Relaxed structures from a DFT study of the reaction O-SiMe2(NMe2)* + O3 → O-SiMe2(NMeCH2-OOOH)* (oxidant's insertion; following O-H* + SiMe2(NMe2)2 → O-SiMe2(NMe2)* + HNMe2; the grafted Si is bonded to one O of the surface) on α-cristobalite SiO2(101) with 4.9 single silanols per nm²

They can include metastable forms and reference structures, such as a clean host or a free molecule. Learned potentials proposed many of the starting structures, and made any amorphous part.

A slab (C4H27NO67Si33), relaxed in r2SCAN+rVV10 with the first 40 atoms held:
132
Lattice="12.8567 0 0 -2.0524 12.6918 0 0 0 27.5" pbc="T T F"
H 7.08 2.814 6
H 3.353 5.987 6
H -0.375 9.16 6
H 8.755 12.333 6
H 1.73 0.184 6.474
H 10.859 3.357 6.474
H 7.132 6.53 6.474
H 3.405 9.703 6.474
O 5.86 1.102 7.332
O 2.133 4.275 7.332
O 11.262 7.448 7.332
O 7.535 10.621 7.332
Si 6.589 2.542 7.355
Si 2.862 5.715 7.355
Si -0.866 8.888 7.355
Si 8.264 12.061 7.355
Si 2.254 0.295 7.843
O 9.267 0.518 7.773
Si 11.383 3.467 7.843
O 5.539 3.691 7.773
Si 7.656 6.64 7.843
O 1.812 6.864 7.773
Si 3.929 9.813 7.843
O 10.941 10.037 7.773
O 0 2.816 7.898
O 9.129 5.989 7.898
O 5.402 9.162 7.898
O 1.675 12.335 7.898
Si 5.232 0.017 8.345
O 2.383 1.84 8.29
Si 1.505 3.19 8.345
O 11.512 5.013 8.29
Si 10.634 6.363 8.345
O 7.785 8.186 8.29
Si 6.907 9.536 8.345
O 4.058 11.358 8.29
O 7.806 2.577 8.414
O 4.078 5.75 8.414
O 0.351 8.923 8.414
O 9.481 12.096 8.414
Si 9.103 1.72 8.842
Si 10.774 11.237 8.849
O 10.409 2.672 8.865
Si 5.38 4.89 8.855
O 6.679 5.85 8.864
Si 1.651 8.068 8.861
O 2.956 9.02 8.863
O -0.774 12.186 8.866
O 5.312 0.649 9.82
O 1.505 3.795 9.847
O 10.673 7.017 9.816
O 6.915 10.167 9.832
O 8.878 1.135 10.326
O 10.516 10.663 10.335
O 5.215 4.3 10.352
O 1.475 7.548 10.385
O 9.262 5.31 11.211
O 1.787 11.677 11.215
Si 4.636 0.395 11.252
Si 0.917 3.561 11.334
Si 10.022 6.739 11.258
O 5.525 8.496 11.302
Si 6.297 9.916 11.296
O 0.138 2.145 11.381
O 3.624 1.61 11.549
O 8.976 7.918 11.611
O -0.078 4.775 11.715
O 5.277 11.113 11.669
Si 9.44 1.332 11.827
Si 11.064 10.827 11.847
Si 5.716 4.494 11.883
Si 1.948 7.743 11.926
O -0.313 10.19 11.927
O 10.885 0.641 11.966
O 7.203 3.907 12.117
O 9.596 2.892 12.21
O 3.419 7.124 12.155
Si 8.757 4.264 12.347
O 5.788 6.059 12.264
Si 1.178 10.662 12.326
O -1.651 12.375 12.283
O 5.782 0.401 12.396
Si 12.388 1.046 12.411
O 2.119 3.565 12.419
O 11.181 6.765 12.377
Si 4.975 7.444 12.412
O 2.044 9.299 12.376
O 7.484 9.947 12.393
O 8.388 0.605 12.818
Si 3.431 2.678 12.75
O 4.703 3.678 12.846
Si -0.354 5.937 12.814
Si 8.778 9.05 12.752
O 10.073 10.013 12.837
Si 5.081 12.284 12.758
O 0.91 6.947 12.875
O 8.997 4.929 13.818
O 1.239 11.387 13.783
H 1.101 12.347 13.822
O 12.34 1.578 13.929
O 5.181 8.056 13.906
O 3.278 1.75 14.072
H 9.913 4.916 14.135
H 6.099 8.187 14.18
O 8.421 8.338 14.176
O 4.917 11.637 14.233
H 0.154 2.167 14.315
O -0.752 5.333 14.262
H 8.764 7.448 14.313
H -0.135 4.741 14.737
H 2.877 2.072 14.91
H 5.525 1.604 15.171
O 1.022 3.488 15.203
H 3.705 9.57 15.279
H 7.268 1.8 15.373
H 1.948 9.746 15.488
Si 4.593 12.176 15.732
C 6.381 1.308 15.783
C 2.923 9.938 15.942
N 3.07 11.352 16.188
H 1.078 11.946 16.221
O 1.339 3.173 16.458
O 2.298 2.296 16.552
H 6.855 11.969 16.613
H 6.235 1.687 16.797
H 5.98 10.449 16.8
H 2.964 9.391 16.894
C 5.89 11.534 16.885
C 1.973 11.991 16.857
H 4.244 0.341 17.076
H 1.73 11.458 17.784
H 5.684 11.786 17.926

A slab (C4H27NO67Si33), relaxed in r2SCAN+rVV10 with the first 40 atoms held:
132
Lattice="12.8567 0 0 -2.0524 12.6918 0 0 0 27.5" pbc="T T F"
H 7.08 2.814 6
H 3.353 5.987 6
H -0.375 9.16 6
H 8.755 12.333 6
H 1.73 0.184 6.474
H 10.859 3.357 6.474
H 7.132 6.53 6.474
H 3.405 9.703 6.474
O 5.86 1.102 7.332
O 2.133 4.275 7.332
O 11.262 7.448 7.332
O 7.535 10.621 7.332
Si 6.589 2.542 7.355
Si 2.862 5.715 7.355
Si -0.866 8.888 7.355
Si 8.264 12.061 7.355
Si 2.254 0.295 7.843
O 9.267 0.518 7.773
Si 11.383 3.467 7.843
O 5.539 3.691 7.773
Si 7.656 6.64 7.843
O 1.812 6.864 7.773
Si 3.929 9.813 7.843
O 10.941 10.037 7.773
O 0 2.816 7.898
O 9.129 5.989 7.898
O 5.402 9.162 7.898
O 1.675 12.335 7.898
Si 5.232 0.017 8.345
O 2.383 1.84 8.29
Si 1.505 3.19 8.345
O 11.512 5.013 8.29
Si 10.634 6.363 8.345
O 7.785 8.186 8.29
Si 6.907 9.536 8.345
O 4.058 11.358 8.29
O 7.806 2.577 8.414
O 4.078 5.75 8.414
O 0.351 8.923 8.414
O 9.481 12.096 8.414
Si 9.104 1.721 8.845
Si 5.38 4.89 8.846
O 10.409 2.673 8.865
O 6.679 5.851 8.863
Si 1.652 8.066 8.859
O 2.953 9.022 8.862
Si 10.775 11.237 8.85
O -0.774 12.188 8.867
O 5.225 0.632 9.84
O 1.547 3.819 9.829
O 10.678 7.016 9.818
O 6.929 10.179 9.823
O 8.888 1.15 10.338
O 5.217 4.274 10.328
O 10.53 10.665 10.34
O 1.484 7.513 10.371
O 9.259 5.326 11.215
Si 4.608 0.418 11.317
O 0.125 2.158 11.276
Si 0.912 3.573 11.287
Si 10.023 6.751 11.261
O 5.471 8.553 11.271
Si 6.279 9.953 11.279
O 1.781 11.69 11.36
O -0.116 4.778 11.612
O 8.987 7.937 11.612
O 5.29 11.179 11.622
O 3.603 1.632 11.672
Si 9.439 1.351 11.844
Si 5.728 4.522 11.844
Si 1.965 7.704 11.911
Si 11.064 10.832 11.857
O 10.897 0.684 11.996
O -0.323 10.189 11.974
O 7.199 3.906 12.101
O 5.849 6.101 12.14
O 9.597 2.913 12.229
O 3.438 7.09 12.151
Si 12.424 1.08 12.345
Si 8.745 4.28 12.347
O 2.057 9.26 12.34
O -1.654 12.388 12.276
O 5.809 0.459 12.402
O 2.07 3.604 12.411
O 11.184 6.767 12.389
Si 4.995 7.45 12.364
O 7.459 9.95 12.385
Si 1.172 10.615 12.413
Si 8.76 9.069 12.749
O 8.407 0.613 12.844
Si 3.419 2.787 12.801
O 4.685 3.788 12.827
Si -0.352 5.904 12.75
O 10.046 10.045 12.842
Si 5.085 12.305 12.761
O 0.918 6.898 12.852
O -0.252 1.774 13.807
O 8.965 4.956 13.817
O 5.249 8.008 13.867
O 1.111 11.237 13.904
H 9.878 4.937 14.14
H 6.172 8.146 14.123
O -0.709 5.18 14.169
O 8.396 8.347 14.167
O 4.891 11.581 14.186
O 3.312 2.185 14.297
H -0.303 4.321 14.331
H 8.738 7.457 14.302
H 12.657 1.146 14.545
H 2.53 1.677 14.536
H 1.893 11.24 14.494
H 3.763 9.235 14.999
H 5.266 1.295 15.461
H 2.075 9.093 15.53
O 10.775 12.177 15.544
H 6.999 1.557 15.66
Si 4.461 11.867 15.737
C 3.064 9.483 15.795
C 6.15 0.964 16.014
N 2.99 10.925 15.992
O 1.678 0.685 16.161
O -1.033 12.288 16.264
H 6.005 10.144 16.58
H 6.741 11.745 16.643
H 3.386 8.974 16.715
H 1.058 10.903 16.785
C 5.813 11.193 16.815
C 2.05 11.295 17.033
H 6.005 1.203 17.069
H 1.977 12.376 17.124
H 5.565 11.269 17.876
H 2.335 10.866 18.004

A slab (C4H27NO67Si33), relaxed in r2SCAN+rVV10 with the first 40 atoms held:
132
Lattice="12.8567 0 0 -2.0524 12.6918 0 0 0 27.5" pbc="T T F"
H 7.08 2.814 6
H 3.353 5.987 6
H -0.375 9.16 6
H 8.755 12.333 6
H 1.73 0.184 6.474
H 10.859 3.357 6.474
H 7.132 6.53 6.474
H 3.405 9.703 6.474
O 5.86 1.102 7.332
O 2.133 4.275 7.332
O 11.262 7.448 7.332
O 7.535 10.621 7.332
Si 6.589 2.542 7.355
Si 2.862 5.715 7.355
Si -0.866 8.888 7.355
Si 8.264 12.061 7.355
Si 2.254 0.295 7.843
O 9.267 0.518 7.773
Si 11.383 3.467 7.843
O 5.539 3.691 7.773
Si 7.656 6.64 7.843
O 1.812 6.864 7.773
Si 3.929 9.813 7.843
O 10.941 10.037 7.773
O 0 2.816 7.898
O 9.129 5.989 7.898
O 5.402 9.162 7.898
O 1.675 12.335 7.898
Si 5.232 0.017 8.345
O 2.383 1.84 8.29
Si 1.505 3.19 8.345
O 11.512 5.013 8.29
Si 10.634 6.363 8.345
O 7.785 8.186 8.29
Si 6.907 9.536 8.345
O 4.058 11.358 8.29
O 7.806 2.577 8.414
O 4.078 5.75 8.414
O 0.351 8.923 8.414
O 9.481 12.096 8.414
Si 9.102 1.721 8.845
O 10.408 2.672 8.864
Si 5.378 4.889 8.852
O 6.679 5.848 8.864
Si 1.651 8.069 8.862
O 2.957 9.018 8.862
Si 10.776 11.239 8.853
O -0.773 12.188 8.865
O 5.292 0.648 9.823
O 1.539 3.803 9.839
O 10.667 7.002 9.824
O 6.914 10.163 9.831
O 8.876 1.148 10.334
O 5.195 4.285 10.339
O 1.469 7.548 10.386
O 10.531 10.694 10.353
Si 4.607 0.367 11.25
O 9.2 5.331 11.218
O 1.782 11.638 11.19
O 0.079 2.137 11.254
Si 0.887 3.54 11.288
Si 9.996 6.741 11.262
O 5.489 8.512 11.298
Si 6.27 9.93 11.29
O 3.571 1.571 11.549
O -0.111 4.764 11.628
O 8.981 7.946 11.608
O 5.265 11.143 11.634
Si 9.39 1.355 11.851
Si 5.667 4.493 11.875
Si 1.924 7.739 11.934
Si 11.049 10.864 11.878
O 10.848 0.697 12.029
O -0.332 10.241 12.005
O 7.148 3.902 12.13
O 9.544 2.918 12.232
O 5.756 6.059 12.232
O 3.395 7.126 12.178
O -1.69 12.416 12.326
O 5.744 0.397 12.402
Si 12.37 1.098 12.369
O 2.042 3.515 12.424
Si 8.695 4.286 12.355
O 11.152 6.734 12.393
Si 4.956 7.45 12.407
O 2.011 9.289 12.395
O 7.453 9.952 12.392
Si 1.181 10.682 12.366
Si 3.383 2.659 12.734
O 8.34 0.616 12.828
O 4.628 3.689 12.822
Si -0.372 5.892 12.76
Si 8.756 9.071 12.753
O 10.037 10.053 12.849
Si 5.044 12.275 12.768
O 0.875 6.915 12.857
O 1.248 11.522 13.744
O 12.451 1.82 13.824
O 8.927 4.968 13.821
O 5.195 8.039 13.901
H 3.187 0.881 14.043
O 3.215 1.849 14.139
H 9.839 4.941 14.142
O -0.716 5.167 14.18
H 6.112 8.205 14.158
O 8.405 8.343 14.17
O 4.876 11.567 14.201
H -0.346 4.286 14.314
H 8.713 7.437 14.283
H 0.312 1.607 14.434
H 1.919 11.322 14.496
H 3.529 9.223 15.036
H 5.382 1.378 15.403
H 1.824 9.169 15.508
O 1.55 3.602 15.719
Si 4.334 11.826 15.725
H 7.103 1.463 15.777
C 2.809 9.56 15.781
N 2.763 11.029 15.822
C 6.171 0.949 16.027
O 1.348 1.505 16.188
O 1.816 2.646 16.49
H 5.714 9.984 16.6
H 0.836 11.082 16.65
H 3.086 9.137 16.754
C 1.827 11.5 16.845
H 6.51 11.538 16.836
H 1.745 12.586 16.815
C 5.546 11.027 16.878
H 5.942 1.174 17.071
H 5.199 11.05 17.913
H 2.129 11.195 17.856

A slab (C4H27NO67Si33), relaxed in r2SCAN+rVV10 with the first 40 atoms held:
132
Lattice="12.8567 0 0 -2.0524 12.6918 0 0 0 27.5" pbc="T T F"
H 7.08 2.814 6
H 3.353 5.987 6
H -0.375 9.16 6
H 8.755 12.333 6
H 1.73 0.184 6.474
H 10.859 3.357 6.474
H 7.132 6.53 6.474
H 3.405 9.703 6.474
O 5.86 1.102 7.332
O 2.133 4.275 7.332
O 11.262 7.448 7.332
O 7.535 10.621 7.332
Si 6.589 2.542 7.355
Si 2.862 5.715 7.355
Si -0.866 8.888 7.355
Si 8.264 12.061 7.355
Si 2.254 0.294 7.843
O 9.266 0.518 7.774
Si 11.383 3.467 7.843
O 5.539 3.691 7.774
Si 7.656 6.64 7.843
O 1.812 6.864 7.774
Si 3.929 9.813 7.843
O 10.942 10.037 7.774
O 0 2.816 7.898
O 9.129 5.989 7.898
O 5.402 9.162 7.898
O 1.675 12.335 7.898
Si 5.232 0.017 8.345
O 2.383 1.84 8.29
Si 1.505 3.19 8.345
O 11.512 5.013 8.29
Si 10.634 6.363 8.345
O 7.785 8.186 8.29
Si 6.907 9.536 8.345
O 4.058 11.358 8.29
O 7.806 2.577 8.414
O 4.078 5.75 8.414
O 0.351 8.923 8.414
O 9.48 12.096 8.414
Si 9.103 1.721 8.845
Si 10.775 11.239 8.849
O 10.409 2.672 8.865
Si 5.379 4.89 8.852
O 6.679 5.849 8.864
Si 1.651 8.068 8.862
O 2.956 9.018 8.863
O -0.775 12.189 8.867
O 5.274 0.651 9.825
O 1.539 3.801 9.839
O 10.668 7.007 9.823
O 6.923 10.163 9.83
O 8.882 1.146 10.335
O 5.202 4.293 10.342
O 10.533 10.67 10.34
O 1.467 7.546 10.384
O 9.222 5.329 11.222
O 1.778 11.652 11.214
Si 4.604 0.383 11.264
O 0.069 2.17 11.288
Si 0.901 3.561 11.298
Si 10.004 6.745 11.264
O 5.488 8.519 11.297
Si 6.275 9.933 11.287
O 3.574 1.583 11.591
O -0.094 4.791 11.626
O 8.982 7.943 11.614
O 5.273 11.151 11.62
Si 9.406 1.352 11.849
Si 5.684 4.506 11.875
Si 1.935 7.736 11.928
Si 11.054 10.85 11.859
O 10.862 0.686 12.024
O -0.328 10.224 12.001
O 7.164 3.908 12.123
O 9.56 2.914 12.232
O 5.78 6.074 12.229
O 3.404 7.114 12.16
O -1.676 12.406 12.283
O 5.756 0.4 12.401
Si 12.387 1.09 12.368
O 2.061 3.545 12.424
Si 8.711 4.283 12.357
O 11.162 6.751 12.394
Si 4.96 7.452 12.403
O 2.034 9.29 12.379
O 7.454 9.952 12.394
Si 1.183 10.666 12.363
O 8.355 0.614 12.828
Si 3.397 2.69 12.766
O 4.646 3.716 12.828
Si -0.362 5.91 12.763
Si 8.758 9.072 12.754
O 10.039 10.057 12.842
Si 5.056 12.277 12.758
O 0.886 6.931 12.865
O 12.553 1.757 13.841
O 8.941 4.957 13.825
O 1.21 11.472 13.77
O 5.17 8.046 13.9
H 3.083 0.987 14.14
H 9.852 4.931 14.149
O 3.261 1.936 14.197
O -0.714 5.184 14.18
H 6.082 8.211 14.173
O 8.413 8.362 14.18
O 4.887 11.558 14.186
H -0.3 4.331 14.349
H 8.746 7.469 14.319
H 0.06 1.179 14.529
H 1.931 11.348 14.46
O -1.268 11.341 15.099
H 3.494 9.263 15.164
H 5.484 1.448 15.341
H 1.773 9.321 15.6
H 7.218 1.502 15.662
Si 4.396 11.888 15.713
O -1.28 12.468 15.711
O -0.961 10.334 15.784
C 2.777 9.662 15.883
N 2.811 11.126 15.884
C 6.281 1.022 15.957
H 5.721 10.024 16.626
H 0.842 11.335 16.573
H 3.912 0.086 16.774
H 6.587 11.552 16.774
C 1.854 11.689 16.82
H 3 9.253 16.876
C 5.605 11.083 16.865
H 6.089 1.291 16.997
H 5.288 11.165 17.907
H 2.046 11.371 17.854

A slab (C4H27NO67Si33), relaxed in r2SCAN+rVV10 with the first 40 atoms held:
132
Lattice="12.8567 0 0 -2.0524 12.6918 0 0 0 27.5" pbc="T T F"
H 7.08 2.814 6
H 3.353 5.987 6
H -0.375 9.16 6
H 8.755 12.333 6
H 1.73 0.184 6.474
H 10.859 3.357 6.474
H 7.132 6.53 6.474
H 3.405 9.703 6.474
O 5.86 1.102 7.332
O 2.133 4.275 7.332
O 11.262 7.448 7.332
O 7.535 10.621 7.332
Si 6.589 2.542 7.355
Si 2.862 5.715 7.355
Si -0.866 8.888 7.355
Si 8.264 12.061 7.355
Si 2.254 0.295 7.843
O 9.267 0.518 7.773
Si 11.383 3.467 7.843
O 5.539 3.691 7.773
Si 7.656 6.64 7.843
O 1.812 6.864 7.773
Si 3.929 9.813 7.843
O 10.941 10.037 7.773
O 0 2.816 7.898
O 9.129 5.989 7.898
O 5.402 9.162 7.898
O 1.675 12.335 7.898
Si 5.232 0.017 8.345
O 2.383 1.84 8.29
Si 1.505 3.19 8.345
O 11.512 5.013 8.29
Si 10.634 6.363 8.345
O 7.785 8.186 8.29
Si 6.907 9.536 8.345
O 4.058 11.358 8.29
O 7.806 2.577 8.414
O 4.078 5.75 8.414
O 0.351 8.923 8.414
O 9.481 12.096 8.414
Si 9.104 1.72 8.848
Si 5.381 4.891 8.847
Si 10.776 11.239 8.848
O 10.409 2.672 8.864
O 6.679 5.851 8.863
Si 1.651 8.066 8.856
O 2.953 9.021 8.863
O -0.774 12.189 8.867
O 5.235 0.657 9.828
O 1.532 3.801 9.837
O 10.677 7.012 9.82
O 6.928 10.174 9.825
O 8.897 1.144 10.342
O 5.215 4.286 10.333
O 10.534 10.673 10.342
O 1.474 7.508 10.365
O 9.278 5.299 11.215
Si 4.612 0.406 11.295
O 0.12 2.134 11.309
Si 0.908 3.55 11.3
Si 10.027 6.733 11.264
O 5.498 8.524 11.276
Si 6.289 9.934 11.284
O 1.802 11.664 11.27
O -0.115 4.757 11.634
O 8.982 7.909 11.619
O 5.284 11.145 11.633
O 3.586 1.593 11.679
Si 9.435 1.329 11.857
Si 5.731 4.514 11.85
Si 1.969 7.688 11.899
Si 11.073 10.816 11.858
O 10.896 0.668 12.02
O -0.304 10.189 11.963
O 7.204 3.896 12.089
O 3.441 7.07 12.12
O 5.849 6.086 12.184
O 9.59 2.889 12.252
O 2.074 9.247 12.325
Si 1.207 10.609 12.348
O -1.647 12.365 12.319
O 5.802 0.435 12.387
Si 12.421 1.056 12.384
O 2.078 3.584 12.412
Si 8.749 4.264 12.35
O 11.192 6.759 12.387
Si 4.991 7.439 12.373
O 7.476 9.942 12.382
O 8.397 0.579 12.844
Si 3.423 2.763 12.801
O 4.692 3.758 12.82
Si -0.348 5.897 12.76
O 0.926 6.889 12.847
Si 8.768 9.047 12.753
O 10.067 10.01 12.836
Si 5.07 12.276 12.767
O 8.957 4.951 13.816
O 1.201 11.316 13.806
O -0.269 1.723 13.858
O 5.186 8.023 13.874
H 9.863 4.922 14.157
O -0.709 5.199 14.188
H 6.095 8.181 14.162
O 8.404 8.342 14.176
O 4.841 11.558 14.188
O 3.323 2.174 14.301
H 8.73 7.446 14.317
H -0.27 4.367 14.394
H 0.106 1.153 14.544
H 2.613 1.558 14.513
H 1.9 11.272 14.535
H -0.012 12.079 14.542
H 3.444 9.302 14.921
O -0.568 12.57 15.215
H 5.294 1.36 15.487
H 7.051 1.517 15.542
H 1.826 9.205 15.633
Si 4.377 11.865 15.73
C 2.841 9.577 15.786
N 2.816 11.048 15.939
C 6.197 0.992 15.98
O 2.421 0.097 16.243
H 5.805 10.055 16.601
H 3.263 9.089 16.671
H 6.614 11.615 16.72
C 5.653 11.11 16.841
O 0.628 11.48 16.881
H 6.154 1.277 17.033
C 2.031 11.454 17.087
H 2.348 12.438 17.441
H 2.126 10.733 17.909
H 5.369 11.18 17.894

A slab (C4H27NO67Si33), relaxed in r2SCAN+rVV10 with the first 40 atoms held:
132
Lattice="12.8567 0 0 -2.0524 12.6918 0 0 0 27.5" pbc="T T F"
H 7.08 2.814 6
H 3.353 5.987 6
H -0.375 9.16 6
H 8.755 12.333 6
H 1.73 0.184 6.474
H 10.859 3.357 6.474
H 7.132 6.53 6.474
H 3.405 9.703 6.474
O 5.86 1.102 7.332
O 2.133 4.275 7.332
O 11.262 7.448 7.332
O 7.535 10.621 7.332
Si 6.589 2.542 7.355
Si 2.862 5.715 7.355
Si -0.866 8.888 7.355
Si 8.264 12.061 7.355
Si 2.254 0.295 7.843
O 9.267 0.518 7.773
Si 11.383 3.467 7.843
O 5.539 3.691 7.773
Si 7.656 6.64 7.843
O 1.812 6.864 7.773
Si 3.929 9.813 7.843
O 10.941 10.037 7.773
O 0 2.816 7.898
O 9.129 5.989 7.898
O 5.402 9.162 7.898
O 1.675 12.335 7.898
Si 5.232 0.017 8.345
O 2.383 1.84 8.29
Si 1.505 3.19 8.345
O 11.512 5.013 8.29
Si 10.634 6.363 8.345
O 7.785 8.186 8.29
Si 6.907 9.536 8.345
O 4.058 11.358 8.29
O 7.806 2.577 8.414
O 4.078 5.75 8.414
O 0.351 8.923 8.414
O 9.481 12.096 8.414
Si 1.652 8.066 8.849
Si 9.108 1.723 8.85
O 10.409 2.677 8.862
Si 5.375 4.89 8.851
O 6.678 5.844 8.864
O 2.953 9.023 8.863
Si 10.78 11.237 8.852
O -0.776 12.194 8.864
O 5.263 0.664 9.819
O 1.51 3.828 9.829
O 10.667 6.994 9.827
O 6.902 10.166 9.833
O 5.152 4.295 10.336
O 1.474 7.493 10.348
O 10.59 10.652 10.347
O 8.94 1.161 10.354
Si 4.575 0.411 11.248
O 9.15 5.377 11.236
O 1.722 11.696 11.208
O 0.064 2.201 11.29
Si 0.855 3.617 11.285
Si 9.984 6.763 11.266
O 5.496 8.511 11.309
Si 6.261 9.938 11.297
O 3.553 1.619 11.573
O -0.139 4.835 11.635
O 8.993 8 11.575
O 5.239 11.142 11.642
Si 9.398 1.395 11.89
Si 5.663 4.489 11.86
Si 1.962 7.717 11.876
Si 11.07 10.867 11.879
O 7.131 3.855 12.047
O 3.418 7.079 12.133
O -0.313 10.258 12.126
O 10.857 0.76 12.17
O 5.79 6.052 12.231
O 2.09 9.288 12.234
O -1.666 12.441 12.225
O 9.533 2.96 12.263
Si 1.232 10.647 12.347
O 5.718 0.413 12.389
Si 12.409 1.118 12.382
O 2.033 3.622 12.398
Si 8.652 4.312 12.358
O 11.132 6.764 12.404
Si 4.968 7.432 12.405
O 7.444 9.974 12.401
Si 3.341 2.731 12.731
Si 8.758 9.096 12.744
O 8.323 0.624 12.81
O 4.627 3.705 12.835
Si -0.371 5.967 12.779
O 0.893 6.977 12.832
O 10.026 10.1 12.846
Si 5.022 12.297 12.759
O 8.828 5.047 13.793
O 1.463 11.342 13.812
O -0.215 1.726 13.884
O 5.158 8.017 13.906
O 2.987 1.978 14.138
O 8.427 8.338 14.147
H 3.289 1.065 14.223
H 0.708 1.81 14.163
O -0.636 5.313 14.236
H 6.069 8.125 14.206
H 2.344 11.209 14.183
O 4.79 11.64 14.211
H 8.774 7.443 14.257
H 9.304 4.546 14.476
H 0.109 5.007 14.756
H 6.129 2.058 14.905
H 11.466 2.486 15.123
H 7.793 11.964 15.11
O 8.916 2.271 15.33
H 7.309 10.301 15.454
O 9.849 3.288 15.74
Si 5.415 11.827 15.737
H 5.251 0.807 15.797
C 7.198 11.338 15.78
C 6.078 1.517 15.857
O 11.102 2.668 16.015
N 7.317 0.809 16.169
H 4.302 9.74 16.398
C 8.396 1.629 16.542
H 5.839 2.234 16.648
C 4.325 10.759 16.79
H 3.296 11.129 16.811
H 7.626 11.409 16.782
H 9.212 1.056 16.984
H 8.089 2.436 17.215
H 4.679 10.722 17.822

A slab (C4H27NO67Si33), relaxed in r2SCAN+rVV10 with the first 40 atoms held:
132
Lattice="12.8567 0 0 -2.0524 12.6918 0 0 0 27.5" pbc="T T F"
H 7.08 2.814 6
H 3.353 5.987 6
H -0.375 9.16 6
H 8.755 12.333 6
H 1.73 0.184 6.474
H 10.859 3.357 6.474
H 7.132 6.53 6.474
H 3.405 9.703 6.474
O 5.86 1.102 7.332
O 2.133 4.275 7.332
O 11.262 7.448 7.332
O 7.535 10.621 7.332
Si 6.589 2.542 7.355
Si 2.862 5.715 7.355
Si -0.866 8.888 7.355
Si 8.264 12.061 7.355
Si 2.254 0.295 7.843
O 9.267 0.518 7.773
Si 11.383 3.467 7.843
O 5.539 3.691 7.773
Si 7.656 6.64 7.843
O 1.812 6.864 7.773
Si 3.929 9.813 7.843
O 10.941 10.037 7.773
O 0 2.816 7.898
O 9.129 5.989 7.898
O 5.402 9.162 7.898
O 1.675 12.335 7.898
Si 5.232 0.017 8.345
O 2.383 1.84 8.29
Si 1.505 3.19 8.345
O 11.512 5.013 8.29
Si 10.634 6.363 8.345
O 7.785 8.186 8.29
Si 6.907 9.536 8.345
O 4.058 11.358 8.29
O 7.806 2.577 8.414
O 4.078 5.75 8.414
O 0.351 8.923 8.414
O 9.481 12.096 8.414
Si 9.106 1.721 8.846
Si 10.774 11.238 8.85
O 10.408 2.676 8.863
Si 5.378 4.889 8.852
O 6.678 5.847 8.864
Si 1.651 8.069 8.863
O 2.956 9.019 8.862
O -0.774 12.188 8.866
O 5.283 0.647 9.824
O 1.533 3.811 9.835
O 10.67 7.007 9.821
O 6.906 10.163 9.833
O 8.913 1.15 10.341
O 5.189 4.28 10.337
O 10.52 10.673 10.341
O 1.471 7.558 10.391
O 9.188 5.346 11.209
O 1.78 11.634 11.196
Si 4.608 0.364 11.256
O 0.081 2.143 11.256
Si 0.878 3.552 11.283
Si 9.988 6.754 11.254
O 5.478 8.525 11.308
Si 6.262 9.943 11.295
O 3.564 1.563 11.56
O -0.127 4.767 11.628
O 8.974 7.962 11.588
O 5.265 11.162 11.639
Si 9.402 1.376 11.865
Si 5.664 4.494 11.871
Si 1.923 7.736 11.943
Si 11.046 10.846 11.86
O -0.335 10.216 11.977
O 10.859 0.729 12.101
O 7.145 3.905 12.123
O 9.55 2.943 12.232
O 5.75 6.061 12.219
O 3.393 7.126 12.185
O -1.676 12.404 12.277
O 5.74 0.399 12.405
Si 12.402 1.092 12.374
O 2.04 3.535 12.414
Si 8.689 4.303 12.352
O 11.142 6.748 12.386
Si 4.955 7.453 12.414
O 2.005 9.285 12.419
O 7.45 9.963 12.395
Si 1.169 10.666 12.351
Si 3.374 2.671 12.723
Si 8.749 9.073 12.746
O 8.338 0.643 12.826
O 4.627 3.685 12.82
Si -0.388 5.9 12.757
O 10.035 10.053 12.845
Si 5.047 12.29 12.785
O 0.869 6.908 12.855
O 1.187 11.559 13.705
O -0.272 1.769 13.848
O 8.911 4.995 13.813
O 5.209 8.024 13.909
H 3.215 0.895 14.043
O 3.138 1.863 14.13
H 9.817 4.957 14.153
O -0.751 5.183 14.176
H 6.134 8.157 14.157
O 8.398 8.327 14.152
O 4.887 11.609 14.221
H 0.558 1.587 14.301
H -0.372 4.313 14.342
H 8.722 7.426 14.267
H 1.621 11.371 14.553
H 7.676 11.412 15.388
H 8.16 1.4 15.628
H 2.994 9.465 15.757
H 6.908 9.898 15.834
Si 5.297 11.795 15.812
H 3.438 1.9 15.936
H 6.437 1.395 16.007
C 6.934 10.966 16.056
C 7.39 0.909 16.228
H 4.653 9.088 16.178
O 2.127 12.127 16.163
C 3.762 9.609 16.524
O 3.06 0.216 16.655
O 3.518 1.547 16.848
N 4.067 11.02 16.765
H 7.29 11.086 17.081
H 7.627 1.085 17.279
C 3.002 11.771 17.292
H 3.426 9.136 17.45
H 5.381 0.019 17.736
H 2.402 11.196 18.002
